Relaxed structures from a DFT study of these cases:
- bulk tetragonal (P4mm) KNbO3; stress-free
- bulk CsCl-type CoAl; stress-free
- a shorted capacitor of tetragonal (P4mm) KNbO3 (001) between Co-ended CoAl(001) electrodes; 17 cation planes thick, ending in KO, CsCl-type CoAl strained to fit the film, abrupt single-domain model

They can include metastable forms, forms that only their symmetry keeps from distorting, and reference structures, such as a clean host or a free molecule. Many lattices were held, and may come from another functional. Learned potentials proposed many of the starting structures, and made any amorphous part.

A periodic stack of film and electrode (6 Al, 8 Co, 9 K, 8 Nb and 25 O atoms), relaxed in r2SCAN+rVV10 with its third lattice vector free:
56
Lattice="3.9696 0 0 0 3.9696 0 0 0 44.5333" pbc="T T T"
K 0 0 0.224
O 1.985 0 1.937
O 0 1.985 1.937
Nb 1.985 1.985 2.004
O 1.985 1.985 3.907
K 0 0 4
O 1.985 0 5.93
O 0 1.985 5.93
Nb 1.985 1.985 6.039
O 1.985 1.985 7.934
K 0 0 8
O 1.985 0 9.954
O 0 1.985 9.954
Nb 1.985 1.985 10.066
K 0 0 12.024
O 1.985 1.985 11.96
O 1.985 0 13.979
O 0 1.985 13.979
Nb 1.985 1.985 14.092
K 0 0 16.05
O 1.985 1.985 15.986
O 1.985 0 18.005
O 0 1.985 18.005
Nb 1.985 1.985 18.117
O 1.985 1.985 20.011
K 0 0 20.075
O 1.985 0 22.03
O 0 1.985 22.03
Nb 1.985 1.985 22.143
O 1.985 1.985 24.038
K 0 0 24.101
O 1.985 0 26.059
O 0 1.985 26.059
Nb 1.985 1.985 26.171
K 0 0 28.109
O 1.985 1.985 28.067
O 1.985 0 30.081
O 0 1.985 30.081
Nb 1.985 1.985 30.207
K 0 0 31.9
O 1.985 1.985 32.108
Co 1.985 1.985 34.039
Co 0 0 34.28
Al 1.985 0 35.454
Al 0 1.985 35.454
Co 0 0 36.911
Co 1.985 1.985 36.899
Al 1.985 0 38.305
Al 0 1.985 38.305
Co 0 0 39.705
Co 1.985 1.985 39.708
Al 1.985 0 41.154
Al 0 1.985 41.154
Co 0 0 42.351
Co 1.985 1.985 42.618
O 1.985 1.985 44.416
